Relaxed crystal structures

Ca2SeI2 (R-3m), relaxed in r2SCAN+rVV10:
{"group": "R-3m", "cell": {"a": 4.313, "c": 31.441}, "sites": [["Ca", "6c", 0, 0, 0.3864], ["Se", "3a", 0, 0, 0], ["I", "6c", 0, 0, 0.2217]]}

CaHg2I2 (P-3m1), relaxed in r2SCAN+rVV10:
{"group": "P-3m1", "cell": {"a": 4.391, "c": 11.406}, "sites": [["Ca", "1a", 0, 0, 0], ["I", "2d", "1/3", "2/3", 0.1588], ["Hg", "2d", "2/3", "1/3", 0.4201]]}

TlCaI3 (Pm-3m), relaxed in r2SCAN+rVV10:
{"group": "Pm-3m", "cell": {"a": 6.032}, "sites": [["Tl", "1a", 0, 0, 0], ["Ca", "1b", 0.5, 0.5, 0.5], ["I", "3c", 0, 0.5, 0.5]]}

CaHgI3 (P-31m), relaxed in r2SCAN+rVV10:
{"group": "P-31m", "cell": {"a": 7.879, "c": 7.417}, "sites": [["Ca", "2c", "1/3", "2/3", 0], ["Hg", "2e", 0, 0, 0.1774], ["I", "6k", 0.3737, 0, 0.263]]}

TlCaI3 (Pnma), relaxed in r2SCAN+rVV10:
{"group": "Pnma", "cell": {"a": 8.701, "b": 11.653, "c": 7.794}, "sites": [["Ca", "4b", 0, 0, 0.5], ["Tl", "4c", 0.1061, 0.25, 0.953], ["I", "4c", 0.4704, 0.25, 0.1324], ["I", "8d", 0.3162, 0.0583, 0.6682]]}

TlCaI3 (Pnma), relaxed in r2SCAN+rVV10:
{"group": "Pnma", "cell": {"a": 10.02, "b": 4.542, "c": 17.021}, "sites": [["Ca", "4c", 0.1845, 0.25, 0.0474], ["Tl", "4c", 0.3917, 0.25, 0.8056], ["I", "4c", 0.3267, 0.25, 0.2068], ["I", "4c", 0.1572, 0.25, 0.4667], ["I", "4c", 0.0079, 0.25, 0.8918]]}
